Relaxed structures: Pmmn CuTe(001) on Pnma MoO3(100)

7 cells of CuTe(001) on 6 of MoO3(100), with [2-10] along [010]; the film is strained by −0.8% and −2.4% in the plane and +1.6% along its normal. The learned potential PET-MAD placed the film on the substrate, for up to three pairs of terminations. DFT then relaxed up to 6 Å on each side of the interface, with the rest of the substrate held and the rest of the film rigid, and the same atoms of each slab alone.

The strained slab of Pmmn CuTe(001) alone (28 Cu and 28 Te atoms), relaxed in r2SCAN+rVV10:
56
Lattice="-7.3737 0 0 -3.6869 -11.7044 0 0 0 24" pbc="T T F"
Te -4.889 -11.678 6.493
Te -7.523 -10.006 6.493
Te -2.783 -8.334 6.493
Te -5.416 -6.662 6.493
Te -8.05 -4.99 6.493
Te -3.309 -3.318 6.493
Te -5.943 -1.646 6.493
Cu -8.577 -11.678 8.167
Cu -3.837 -10.005 8.167
Cu -6.47 -8.333 8.167
Cu -9.104 -6.661 8.167
Cu -4.364 -4.989 8.167
Cu -6.997 -3.317 8.167
Cu -2.257 -1.645 8.167
Cu -6.207 -10.841 8.732
Cu -8.841 -9.169 8.732
Cu -4.101 -7.497 8.732
Cu -6.734 -5.825 8.732
Cu -1.994 -4.153 8.732
Cu -4.627 -2.481 8.732
Cu -7.261 -0.809 8.732
Te -9.893 -10.841 10.396
Te -5.152 -9.169 10.396
Te -7.786 -7.497 10.396
Te -3.046 -5.825 10.396
Te -5.679 -4.153 10.396
Te -0.939 -2.481 10.396
Te -3.572 -0.809 10.396
Te -4.882 -11.673 13.545
Te -7.516 -10.001 13.545
Te -2.776 -8.329 13.545
Te -5.409 -6.657 13.545
Te -8.043 -4.984 13.545
Te -3.302 -3.312 13.545
Te -5.936 -1.64 13.545
Cu -8.568 -11.672 15.207
Cu -3.828 -10 15.207
Cu -6.462 -8.328 15.207
Cu -9.095 -6.656 15.207
Cu -4.355 -4.984 15.207
Cu -6.988 -3.312 15.207
Cu -2.248 -1.64 15.207
Cu -6.2 -10.841 15.774
Cu -8.833 -9.169 15.774
Cu -4.093 -7.497 15.774
Cu -6.726 -5.825 15.774
Cu -1.986 -4.153 15.774
Cu -4.62 -2.481 15.774
Cu -7.253 -0.809 15.774
Te -9.885 -10.842 17.443
Te -5.145 -9.17 17.443
Te -7.779 -7.498 17.443
Te -3.038 -5.826 17.443
Te -5.672 -4.154 17.443
Te -0.932 -2.482 17.443
Te -3.565 -0.81 17.443
